Relaxed surfaces of MgBe2P2O8 (C2/c)

Miller indices refer to the conventional cell with roughly a = 7.7 Å, b = 5.0 Å, c = 14.7 Å, beta = 103.6°. A slab's termination, or an adsorbate's site, needn't be the most stable one. Unless it was free, the lattice is the bulk crystal's, which may come from another functional.

A (001) slab (4 Be, 2 Mg, 16 O and 4 P atoms), relaxed in r2SCAN:
26
Lattice="4.6173 0 0 -1.8778 4.2182 0 0 0 27.5035" pbc="T T F"
O 1.403 1.416 7.239
O -1.395 3.313 7.373
Be 1.787 2.845 7.57
P 1.267 0.174 8.111
O 0.845 3.828 8.377
O 0.708 0.506 9.48
Mg 3.506 0.326 10.106
O 2.952 2.087 10.695
O 1.29 3.524 11.831
P 2.329 2.375 12.037
O 1.63 1.209 12.698
Be 0.125 3.929 12.915
O -1.194 2.915 13.019
O 0.513 3.525 14.484
Be -0.805 2.51 14.589
O -0.433 1.012 14.806
P 1.608 4.065 15.466
O 2.647 2.915 15.672
O 2.863 0.134 16.808
Mg 2.309 1.896 17.397
O 0.489 1.715 18.023
O 3.092 2.612 19.127
P -0.069 2.047 19.393
Be 2.15 3.594 19.934
O 0.714 3.127 20.13
O -0.206 0.805 20.265

A (10-2) slab (16 Be, 8 Mg, 64 O and 16 P atoms), relaxed in r2SCAN:
104
Lattice="5.0298 0 0 0 18.8184 0 0 0 26.443" pbc="T T F"
O 3.934 8.037 7.4
O 1.096 17.446 7.4
O 1.227 1.805 7.912
O 3.803 11.214 7.912
O 1.969 6.584 8.276
O 3.061 15.993 8.276
O 3.085 3.445 8.43
O 1.945 12.854 8.43
Be 0.839 5.634 8.536
P 3.372 7.149 8.467
Be 4.19 15.043 8.536
P 1.658 16.558 8.467
Mg 0.597 0.164 8.644
Mg 4.433 9.573 8.644
O 4.319 5.912 8.711
O 0.711 15.321 8.711
O 0.723 4.106 8.799
O 4.306 13.515 8.799
P 1.739 2.86 8.855
P 3.29 12.269 8.855
Be 4.136 4.267 9.19
Be 0.894 13.676 9.19
O 3.424 8.055 9.727
O 1.606 17.464 9.727
O 4.268 0.374 10.066
O 0.761 9.783 10.066
O 1.73 2.347 10.285
O 3.3 11.757 10.285
O 3.863 4.216 10.801
O 1.167 13.625 10.801
Be 3.275 7.978 11.3
Be 1.754 17.387 11.3
O 0.594 5.839 11.528
P 0.684 9.359 11.51
O 4.436 15.249 11.528
P 4.346 18.768 11.51
Mg 2.89 2.712 11.754
O 3.202 6.405 11.843
O 1.727 8.225 11.808
Mg 2.14 12.122 11.754
O 1.827 15.814 11.843
O 3.303 17.634 11.808
P 4.264 5.261 11.881
P 0.766 14.671 11.881
O 4.356 8.879 11.971
O 0.674 18.288 11.971
Be 1.639 6.665 12.357
Be 3.391 16.074 12.357
O 3.922 1.13 12.462
O 1.108 10.54 12.462
O 1.677 3.071 13.236
O 4.192 4.549 13.207
O 3.353 12.481 13.236
O 0.838 13.958 13.207
O 1.407 6.49 13.981
O 3.622 15.899 13.981
Be 4.154 0.956 14.086
Be 0.876 10.365 14.086
O 3.189 8.151 14.472
O 1.841 17.56 14.472
O 0.687 1.216 14.6
P 1.749 2.359 14.562
O 0.788 8.805 14.635
O 4.342 10.625 14.6
P 3.281 11.768 14.562
O 4.242 18.214 14.635
Mg 0.375 4.908 14.689
Mg 4.655 14.317 14.689
O 3.108 1.781 14.915
P 1.831 7.67 14.933
O 1.921 11.19 14.915
P 3.199 17.08 14.933
Be 4.269 9.052 15.143
Be 0.76 18.461 15.143
O 1.348 3.404 15.642
O 3.682 12.813 15.642
O 4.245 5.273 16.158
O 0.785 14.682 16.158
O 1.754 7.247 16.377
O 3.276 16.656 16.377
O 4.121 8.975 16.716
O 0.909 18.384 16.716
Be 1.621 3.353 17.253
Be 3.409 12.762 17.253
O 3.238 3.514 17.644
P 4.254 4.76 17.588
O 1.791 12.923 17.644
P 0.775 14.17 17.588
O 1.804 1.708 17.732
O 3.226 11.118 17.732
Mg 3.112 7.457 17.799
Mg 1.918 16.866 17.799
Be 3.354 1.986 17.907
Be 1.676 11.396 17.907
P 0.857 0.471 17.976
O 0.57 4.176 18.013
P 4.173 9.881 17.976
O 4.459 13.585 18.013
O 4.484 1.037 18.167
O 0.546 10.446 18.167
O 3.741 5.815 18.531
O 1.288 15.225 18.531
O 3.611 8.993 19.043
O 1.419 18.402 19.043

A (11-2) slab (12 Be, 6 Mg, 48 O and 12 P atoms), relaxed in r2SCAN:
78
Lattice="4.6173 0 0 -0.6805 15.9944 0 0 0 25.3562" pbc="T T F"
O 1.921 14.258 7.095
O 0.089 11.486 7.17
O 4.066 9.08 7.655
Mg 1.695 12.401 7.722
O -0.131 15.565 7.845
Be 0.012 7.803 8.243
P -0.432 10.504 8.198
P 1.156 14.873 8.232
O 1.498 7.496 8.293
Be 4.149 0.534 8.401
O -0.065 1.977 8.565
O 2.746 10.983 8.61
O 1.083 4.294 8.803
O 2.064 15.978 8.984
O 3.754 6.897 9.191
O 0.872 13.714 9.213
P 0.634 3.021 9.423
O 0.399 10.521 9.487
P 2.303 7.342 9.572
Be 1.9 10.286 9.817
O 1.809 2.271 10.178
O 2.42 8.766 10.209
Be 2.207 0.703 10.39
Mg 0.062 5.482 10.373
O 4.243 3.498 10.521
O 1.76 6.395 10.593
Mg 0.166 13.805 11.041
O 2.949 13.178 11.084
O 0.332 15.817 11.078
Be 3.06 2.725 11.215
O 3.48 1.094 11.353
O 2.327 10.764 11.354
Be 2.828 9.231 11.733
O -0.268 9.086 12.017
P 2.412 12.155 12.055
P 0.055 0.466 12.167
O 4.047 5.72 12.292
O 0.941 12.551 12.398
O 2.762 3.511 12.537
O 0.839 1.584 12.82
O 1.98 8.538 12.958
O 3.491 15.369 13.064
P 3.546 4.629 13.189
P 0.509 8.934 13.301
O 3.188 12.003 13.339
Be 0.093 11.859 13.624
O 0.121 4.001 14.003
O 0.593 10.325 14.002
Be 0.541 2.37 14.142
O 2.589 5.272 14.278
Mg 2.755 7.284 14.316
O -0.029 7.911 14.272
O 3.976 1.597 14.835
O 1.161 14.694 14.763
Be 1.394 4.392 14.966
Mg 2.858 15.607 14.983
O 0.5 12.324 15.147
O 1.792 2.824 15.178
Be 1.02 10.803 15.539
P 0.618 13.748 15.784
P 2.967 2.074 15.933
O 2.522 10.568 15.869
O 2.049 7.376 16.144
O 3.784 14.192 16.165
O 0.857 5.111 16.372
O 2.518 0.801 16.554
O 0.174 10.106 16.746
O 3.666 3.118 16.791
Be 4.07 4.561 16.955
P 1.765 6.216 17.125
Be 2.909 13.287 17.114
O 1.422 13.593 17.063
P 3.353 10.585 17.159
O 3.052 5.524 17.511
Mg 1.225 8.689 17.634
O 3.472 12.009 17.701
O 2.832 9.603 18.186
O 0.999 6.831 18.262
